Relaxed structures: amorphous Zn65In22Al13 oxide

A learned potential made each cell by melting and quenching, and DFT then relaxed it at 0 K.

A cell of the glass, with its volume free (Al6In10O54Zn30), relaxed in r2SCAN+rVV10:
100
Lattice="10.7374 0 0 0 10.7374 0 0 0 10.7374" pbc="T T T"
O 5.499 2.39 0.025
O 7.936 1.02 0.366
Zn 5.744 8.389 0.404
Zn 0.838 9.385 0.378
Zn 0.673 6.298 0.464
O 7.682 8.551 0.629
In 7.403 3.083 0.736
O 2.359 5.044 0.655
O 1.88 7.764 0.696
O 3.038 1.972 0.889
In 3.609 10.655 1.182
Zn 1.135 1.712 1.472
Al 4.552 2.696 1.66
O 9.896 6.271 1.689
Zn 8.487 10.2 1.832
O 1.544 10.531 1.916
Zn 8.129 7.184 2.004
O 4.341 8.805 2.092
O 5.945 3.855 2.17
Zn 9.871 4.498 2.248
O 8.59 3.122 2.473
O 0.625 3.31 2.497
Zn 2.119 4.534 2.517
Zn 2.643 7.873 2.524
O 4.799 1.173 2.636
O 6.369 6.862 2.813
O 6.773 9.956 2.768
O 9.882 0.371 2.914
O 3.654 3.519 3.078
Al 5.795 8.528 3.091
Zn 4.885 5.328 3.193
O 9.037 8.505 3.193
O 3.023 6.124 3.276
Zn 10.474 7.306 3.445
Al 0.658 10.318 3.54
Zn 10.031 2.129 3.657
O 1.255 8.581 3.707
Zn 7.219 3.72 3.77
In 6.247 0.599 4.173
In 3.332 1.83 4.184
O 1.483 1.031 4.306
O 8.167 5.262 4.502
O 0.182 5.823 4.592
O 5.68 8.421 4.811
Zn 8.837 9.483 4.895
Zn 2.093 6.069 4.971
O 4.378 0.223 5.147
O 6.611 2.48 5.18
O 5.18 5.328 5.216
In 6.831 6.692 5.224
O 9.831 3.117 5.264
O 10.693 10.034 5.345
Al 9.649 4.864 5.372
Zn 4.091 9.081 5.575
O 7.469 10.627 5.743
O 2.895 7.7 5.929
Zn 1.081 8.517 5.856
O 8.26 7.984 6.047
Zn 0.958 0.708 6.181
O 3.741 2.444 6.201
Zn 5.365 3.622 6.2
O 2.313 5.212 6.728
Al 4.278 0.733 6.896
Zn 7.419 1.448 6.857
In 4.184 6.243 7.03
Zn 2.257 3.374 7.097
O 9.467 5.051 7.139
Zn 6.797 9.07 7.07
Zn 9.73 2.933 7.232
Zn 9.388 7.195 7.322
O 4.898 9.738 7.348
O 2.621 0.15 7.413
O 0.752 2.143 7.416
O 6.08 7.096 7.366
O 0.406 7.83 7.481
O 5.551 1.511 7.957
O 5.299 4.559 8.003
Zn 1.375 6.344 8.109
O 8.572 1.873 8.31
O 3.145 7.126 8.758
In 3.496 9.178 8.76
O 7.524 9.738 8.783
O 2.837 3.027 8.966
In 1.786 1.212 9.086
Zn 4.754 3.091 9.118
In 6.58 5.968 9.095
O 8.553 7.093 9.131
Zn 9.362 5.134 9.176
O 0.466 5.309 9.516
In 6.422 0.552 9.679
Zn 9.474 0.981 9.844
Al 8.533 8.746 9.825
O 7.807 4.532 10.056
O 2.296 10.226 10.085
Zn 1.534 3.763 10.229
O 9.925 9.764 10.262
O 4.923 9.964 10.341
O 0.345 2.052 10.395
Zn 3.402 6.472 10.63
O 5.301 6.642 10.578

A cell of the glass, with its volume free (Al6In10O54Zn30), relaxed in r2SCAN+rVV10:
100
Lattice="10.7127 0 0 0 10.7127 0 0 0 10.7127" pbc="T T T"
O 2.027 6.812 0.116
O 3.897 8.846 0.128
O 4.875 6.196 0.216
O 7.028 8.629 0.333
Zn 10.666 9.272 0.3
In 1.808 1.88 0.367
O 6.133 3.662 0.488
O 6.383 0.399 0.84
In 7.582 2.087 1.109
In 4.243 4.368 1.14
Al 1.333 5.585 1.165
O 1.289 10.599 1.154
O 9.094 0.596 1.285
Al 7.144 4.928 1.383
Zn 5.779 7.567 1.411
Zn 4.689 0.908 1.594
O 8.624 3.903 1.58
Zn 9.36 6.958 1.706
Zn 2.812 9.358 1.715
In 7.877 9.749 1.905
O 0.751 2.632 2.076
O 7.524 6.523 2.102
O 0.005 5.767 2.245
O 9.936 8.833 2.232
O 4.058 2.618 2.442
O 2.631 5.073 2.361
In 10.639 0.737 2.646
O 5.893 4.703 2.829
O 2.013 7.963 2.752
Zn 10.054 4.093 2.909
O 3.986 10.408 2.945
O 6.735 2.039 3.186
Zn 2.279 3.288 3.187
O 5.016 7.511 3.25
Al 0.508 8.461 3.44
Al 5.412 3.124 3.524
Zn 3.225 6.804 3.688
O 7.357 9.029 3.73
Zn 6.501 6.327 3.855
O 0.823 10.115 4.11
Zn 2.617 0.281 4.31
O 9.493 1.273 4.345
In 5.374 9.457 4.386
O 1.959 2.113 4.675
O 10.532 7.45 4.668
O 10.317 4.119 4.812
Zn 7.625 1.561 4.866
Zn 8.649 7.959 4.856
O 4.716 3.363 5.111
Zn 0.114 2.398 5.444
O 7.72 6.226 5.404
Zn 10.175 10.504 5.531
O 3.66 10.133 5.648
O 6.332 0.343 5.695
O 2.916 6.884 5.663
Zn 1.009 6.711 6.001
Zn 3.013 3.012 6.072
O 5.628 8.364 6.217
O 8.955 9.293 6.224
O 7.66 3.022 6.337
In 8.97 4.708 6.252
Zn 5.838 3.756 6.584
Zn 4.82 0.613 6.854
O 0.071 1.075 6.885
Zn 6.625 6.915 7.008
In 3.618 8.563 7
Zn 7.15 9.684 6.986
O 2.187 4.407 7.116
Zn 3.599 5.658 7.242
O 3.383 1.718 7.487
O 5.548 5.434 7.538
O 0.189 7.036 7.655
Zn 1.735 0.691 7.819
Zn 9.677 8.511 7.884
O 9.868 4.26 8.034
Zn 7.344 2.124 8.156
O 7.73 7.97 8.161
O 7.771 0.268 8.391
O 2.48 9.757 8.423
O 5.699 3.003 8.453
O 3.554 7.131 8.497
O 5.141 10.147 8.538
Zn 1.11 3.876 8.593
In 9.752 0.959 8.86
Zn 4.058 2.418 9.201
O 10.329 9.771 9.222
O 0.87 1.978 9.254
Zn 6.04 4.757 9.372
Zn 0.65 6.697 9.422
Al 3.738 10.103 9.594
O 8.498 2.41 9.818
Zn 6.641 10.152 9.795
Zn 8.054 7.39 9.925
In 9.313 4.3 10.078
Al 3.6 7.208 10.218
O 7.619 5.511 10.294
O 3.012 3.541 10.392
O 0.58 4.746 10.408
O 3.651 0.896 10.525
O 9.902 7.409 10.572

A cell of the glass, with its volume free (Al6In10O54Zn30), relaxed in r2SCAN+rVV10:
100
Lattice="10.739 0 0 0 10.739 0 0 0 10.739" pbc="T T T"
O 6.366 0.909 0.359
O 0.119 1.103 0.414
O 3.485 2.013 0.503
O 2.361 6.996 0.622
Zn 1.307 5.278 0.837
Al 1.899 8.657 0.786
In 6.987 8.737 0.811
Zn 9.991 10.15 0.907
O 9.041 3.08 0.952
O 6.853 4.35 0.966
O 10.231 6.171 1.145
Zn 8.582 5.178 1.16
O 3.097 9.93 1.216
Zn 7.13 2.453 1.319
Zn 4.803 0.525 1.401
O 7.393 6.9 1.635
Zn 5.433 5.525 1.663
O 1.205 3.594 1.897
O 0.536 8.953 1.879
In 10.356 2.111 2.266
O 6.352 9.849 2.422
O 8.969 0.132 2.482
In 3.114 2.933 2.477
O 4.674 7.014 2.849
O 4.665 4.193 2.911
In 10.656 7.339 2.976
Zn 2.374 10.455 2.984
O 3.875 1.051 3.077
O 6.963 1.9 3.143
O 1.44 6.05 3.342
Al 7.366 0.244 3.478
O 0.828 0.76 3.495
Zn 7.496 6.934 3.53
Zn 0.802 4.352 3.78
In 5.08 8.883 3.791
Zn 2.946 6.953 3.881
Zn 10.1 10.271 4.048
Zn 6.101 3.24 4.112
O 9.942 3.309 4.059
O 6.949 5.057 4.095
O 3.005 8.941 4.19
Zn 5.179 5.668 4.333
O 9.272 6.544 4.254
O 2.275 3.278 4.448
O 0.157 8.667 4.784
O 5.833 10.624 4.839
O 6.596 7.916 4.881
Zn 4.429 1.209 4.957
O 8.384 10.694 5.011
Zn 1.407 1.755 5.138
In 8.703 4.622 5.113
O 3.757 6.041 5.529
Zn 1.851 9.556 5.618
O 4.864 2.998 5.659
Zn 8.917 1.698 5.794
Zn 3.256 4.129 5.879
O 2.855 0.621 5.967
O 7.66 3.035 5.993
Zn 9.742 7.638 5.97
In 6.964 9.534 6.236
O 10.697 1.399 6.29
O 9.145 5.797 6.792
Zn 6.117 3.355 7.146
Zn 4.573 6.67 7.146
O 1.952 4.311 7.266
O 8.494 8.443 7.269
O 0.987 9.666 7.307
O 5.647 8.253 7.431
Zn 7.392 6.82 7.575
Al 0.342 0.496 7.715
Zn 3.502 1.174 7.69
O 6.054 5.372 7.664
O 6.636 10.465 8.346
Al 9.691 5.369 8.402
O 4.657 2.529 8.497
Al 1.255 3.37 8.547
Zn 1.93 5.867 8.536
O 3.234 7.237 8.482
Zn 2.242 8.89 8.509
O 9.59 0.559 8.637
O 1.55 1.594 8.586
O 10.265 3.711 8.659
Al 5.27 9.356 8.76
Zn 8.505 9.743 8.751
O 3.762 10.285 8.796
O 0.16 6.549 8.87
O 7.4 2.906 9.008
Zn 6.115 1.421 9.28
O 8.344 5.943 9.438
In 6.596 4.752 9.656
In 9.277 2.239 9.81
O 1.966 4.283 9.9
Zn 3.792 3.531 10.019
O 1.253 9.436 10.082
O 5.432 8.413 10.245
Zn 4.013 7.027 10.345
Zn 9.835 7.306 10.31
In 2.104 0.623 10.506
O 4.704 5.226 10.475
O 8.824 8.977 10.539

A cell of the glass, with its volume free (Al6In10O53Zn29), relaxed in r2SCAN+rVV10:
98
Lattice="10.7237 0 0 0 10.7237 0 0 0 10.7237" pbc="T T T"
Zn 3.187 3.3 0.012
O 8.727 6.099 0.085
O 9.684 2.44 0.154
Zn 7.696 2.983 0.171
In 8.619 0.129 0.336
O 2.389 9.744 0.428
Zn 0.492 8.97 0.51
O 1.814 2.09 0.647
O 3.008 6.628 1.075
Zn 8.436 7.908 1.098
O 4.546 3.86 1.264
In 4.919 5.869 1.372
Zn 0.311 2.96 1.544
Zn 2.759 0.589 1.561
O 4.701 0.917 1.646
O 9.579 9.505 1.635
O 6.612 8.678 1.724
Zn 9.011 5.167 1.789
Zn 2.881 8.522 1.902
O 7.435 1.01 2.013
O 7.745 3.653 2.08
Zn 1.424 6.147 2.183
O 0.973 8.003 2.234
In 5.788 2.659 2.349
O 0.142 4.715 2.346
Zn 6.031 10.384 2.359
O 8.465 6.782 2.828
O 10.48 1.975 3.127
Zn 8.615 2.085 3.114
O 1.718 10.658 3.123
O 4.155 8.637 3.298
O 5.485 6.133 3.355
In 10.721 9.403 3.412
In 6.699 7.831 3.631
Al 1.182 1.375 3.942
O 2.337 2.669 3.91
O 2.197 5.857 4.002
Zn 1.138 4.194 4.175
Zn 3.871 6.757 4.241
O 5.586 2.772 4.381
Zn 8.551 5.765 4.409
O 6.353 10.045 4.384
O 9.054 9.555 4.76
O 8.109 1.689 5.054
Zn 3.821 2.546 5.12
In 4.409 9.686 5.053
O 0.65 8.577 5.307
Al 7.772 10.645 5.3
Zn 1.198 6.715 5.449
O 0.568 0.725 5.465
O 7.615 7.515 5.522
Al 6.897 2.97 5.563
O 7.758 4.524 5.619
O 9.979 6.401 5.598
Al 9.452 8.115 5.829
O 3.386 0.501 5.857
O 0.284 3.857 5.909
O 4.259 7.825 5.913
Zn 1.643 9.975 6.134
In 10.225 2.015 6.529
Zn 6.817 6.206 6.681
O 3.355 3.17 6.894
Zn 9.379 4.906 6.887
O 2.282 6.139 6.896
O 7.593 10.592 7.044
O 6.096 2.584 7.06
O 5.148 5.651 7.347
Al 3.837 6.84 7.32
In 1.693 4.296 7.615
O 9.677 8.44 7.558
In 2.97 1.312 7.825
O 8.856 2.748 7.789
O 2.052 10.126 8.044
Zn 7.311 1.523 8.096
O 8.04 6.178 8.223
O 0.996 2.202 8.262
In 4.973 3.832 8.349
Zn 8.102 9.296 8.292
O 10.594 4.974 8.507
Zn 0.423 9.183 8.564
O 3.606 7.574 8.858
Zn 9.835 6.701 9.115
Zn 9.925 3.397 9.274
O 4.149 2.076 9.388
O 2.944 4.657 9.372
Zn 3.284 9.321 9.468
O 5.085 9.928 9.588
O 6.677 4.12 9.715
Al 7.29 5.759 9.766
O 0.685 7.612 9.795
Zn 2.379 6.508 9.895
O 10.386 10.463 9.878
Zn 0.723 1.273 9.994
O 7.195 1.284 10.005
O 7.936 8.992 10.116
Zn 5.303 0.878 10.409
O 5.985 6.649 10.527
Zn 5.996 8.558 10.454

A cell of the glass, with its volume free (Al6In10O54Zn30), relaxed in r2SCAN+rVV10:
100
Lattice="10.7459 0 0 0 10.7459 0 0 0 10.7459" pbc="T T T"
O 10.117 0.935 0.032
Zn 3.919 9.177 0.108
O 2.406 1.483 0.172
Al 7.338 6.057 0.211
Zn 0.642 2.454 0.326
Zn 3.875 2.856 0.272
In 1.437 7.614 0.407
O 10.158 8.388 0.746
O 2.724 4.422 0.757
Zn 4.182 5.731 0.751
O 7.388 7.731 0.812
O 5.434 9.589 1.24
O 7.952 5.027 1.461
Zn 2.013 0.012 1.643
In 6.562 0.706 1.736
O 5.022 2.101 1.654
O 10.614 3.651 1.68
Al 8.76 8.322 1.791
Zn 9.615 0.641 1.866
Al 8.934 3.786 2.224
O 8.29 9.992 2.191
O 8.253 2.109 2.267
O 5.194 6.181 2.309
O 1.661 6.816 2.288
Zn 5.689 7.983 2.273
In 1.409 4.783 2.513
O 0.582 0.721 2.696
O 2.904 9.576 2.953
Zn 4.198 2.4 3.258
O 8.408 7.556 3.333
Zn 7.455 5.822 3.401
O 3.089 3.893 3.601
Zn 4.192 5.492 3.786
Zn 2.021 7.972 3.785
O 6.374 0.429 3.885
O 8.689 4.304 3.894
Zn 7.975 1.891 4.238
O 5.771 8.492 4.23
In 4.45 10.145 4.187
In 7.744 9.403 4.321
In 0.224 0.019 4.575
O 0.804 4.848 4.575
O 3.967 1.37 4.837
O 6.005 5.496 4.776
O 3.227 6.791 4.95
O 8.955 0.331 4.96
Zn 1.892 3.165 5.015
O 0.632 8.8 4.973
Zn 9.78 4.773 5.402
Zn 5.23 7.16 5.563
O 1.192 1.45 5.678
O 7.157 2.861 5.713
Zn 5.547 1.639 5.994
Al 6.211 4.355 6.091
Zn 1.919 5.582 6.131
O 8.254 8.538 6.195
O 3.694 9.782 6.185
Zn 2.841 0.716 6.454
O 4.812 3.435 6.556
In 10.363 7.915 6.604
Zn 2.834 8.145 6.63
O 2.111 3.78 6.847
O 9.931 3.488 6.878
O 9.381 6.095 6.911
Zn 8.289 2.509 7.217
O 1.426 7.097 7.207
O 6.23 0.409 7.333
O 4.67 7.598 7.346
O 6.615 5.308 7.474
In 8.148 10.078 7.601
In 0.605 2.137 7.654
Zn 7.589 6.968 7.677
Zn 5.123 9.47 7.728
Al 3.636 3.43 7.858
O 9.213 1.018 8.016
O 3.068 1.745 8.098
O 1.195 0.21 8.389
O 9.843 8.925 8.477
In 9.716 4.773 8.642
O 6.871 8.693 8.622
O 3.433 4.956 8.714
Zn 4.508 6.513 8.892
Zn 5.609 1.105 9.144
O 8.094 3.342 9.105
Zn 6.34 4.191 9.094
O 4.94 2.884 9.344
O 4.202 10.382 9.315
Al 2.622 0.508 9.393
O 0.496 3.43 9.363
O 8.371 6.182 9.522
Zn 1.833 4.897 9.697
Zn 0 10.19 9.688
Zn 9.701 7.525 9.782
Zn 8.588 1.638 9.858
O 0.44 6.206 9.916
O 5.776 5.674 10.271
O 7.048 0.509 10.391
Zn 6.746 9.255 10.439
O 3.488 7.33 10.509
O 1.904 9.671 10.716

A cell of the glass, with its volume free (Al6In10O54Zn30), relaxed in r2SCAN+rVV10:
100
Lattice="10.7709 0 0 0 10.7709 0 0 0 10.7709" pbc="T T T"
O 8.283 2.142 0.099
O 2.304 5.821 0.353
Zn 3.258 7.489 0.487
In 8.483 8.397 0.504
O 3.409 0.279 0.782
O 9.088 10.371 0.823
Zn 7.774 3.854 0.884
O 1.493 8.447 0.862
O 6.182 0.457 1.115
Al 1.25 3.146 1.093
O 10.027 7.25 1.123
In 4.542 1.828 1.432
O 2.998 3.345 1.407
Zn 0.08 0.138 1.491
Zn 5.715 9.474 1.515
Zn 5.637 6.511 1.677
Zn 8.014 0.966 1.829
O 0.345 4.514 1.833
O 6.941 7.985 1.881
Zn 2.636 9.752 1.876
O 0.518 1.882 2.022
O 4.164 8.476 1.977
O 6.4 4.773 2.123
Zn 2.015 5.555 2.277
Al 0.308 8.193 2.288
O 8.252 2.9 2.782
O 0.972 9.858 2.834
O 3.908 5.961 2.955
Zn 10.156 3.064 3.057
O 1.293 7.032 3.311
O 4.977 2.207 3.391
O 9.685 8.394 3.491
O 7.578 0.17 3.636
Zn 7.768 4.672 3.607
Zn 7.885 7.816 3.629
In 4.799 4.277 3.701
Zn 3.346 7.654 3.713
Zn 6.945 2.059 4.262
Zn 10.514 6.838 4.434
Zn 6.025 9.984 4.389
O 8.603 6.07 4.583
O 6.215 8.087 4.647
Zn 1.423 10.345 4.622
O 10.573 3.581 4.814
O 3.003 9.137 4.791
O 6.466 4 4.917
Zn 3.894 1.701 5.145
Zn 8.846 10.658 5.097
O 3.451 3.766 5.302
O 2.027 1.302 5.449
Zn 1.583 3.289 5.364
O 5.313 0.534 5.494
O 10.569 10.32 5.775
O 8.18 1.725 5.897
Al 8.768 6.108 6.368
O 10.379 6.901 6.392
Al 6.455 8.215 6.387
O 7.454 9.702 6.477
In 9.709 2.972 6.622
Zn 3.038 8.448 6.557
Zn 6.553 4.173 6.833
Zn 3.775 4.734 6.957
O 2.863 6.501 7.046
Zn 10.544 8.796 6.97
Zn 1.212 0.481 7.107
In 6.585 0.897 7.088
O 0.927 4.025 7.212
O 8.479 4.572 7.17
O 7.59 7.114 7.182
O 4.982 8.458 7.314
O 5.452 2.69 7.378
Zn 1.048 5.959 7.504
O 1.65 9.379 7.619
O 5.484 5.49 7.886
O 10.75 1.791 8.073
Zn 8.013 9.275 8.348
O 2.608 1.541 8.433
Zn 4.21 6.918 8.49
Al 1.452 3.003 8.571
O 7.799 0.48 8.749
Al 4.315 2.267 8.658
O 3.209 3.839 8.662
O 5.112 0.589 8.812
O 9.869 9.317 8.78
Zn 4.577 9.617 8.866
O 0.379 6.699 9.127
In 6.991 6.174 9.227
O 3.355 8.377 9.547
In 1.007 8.665 9.594
In 9.638 0.783 9.656
O 7.113 8.245 9.731
Zn 2.457 0.53 10.002
Zn 6.634 1.264 10.116
O 0.844 3.415 10.177
O 5.041 2.743 10.31
O 0.701 0.031 10.361
O 8.423 5.286 10.462
O 5.138 6.199 10.524
In 3.839 4.544 10.55
In 10.615 5.555 10.74
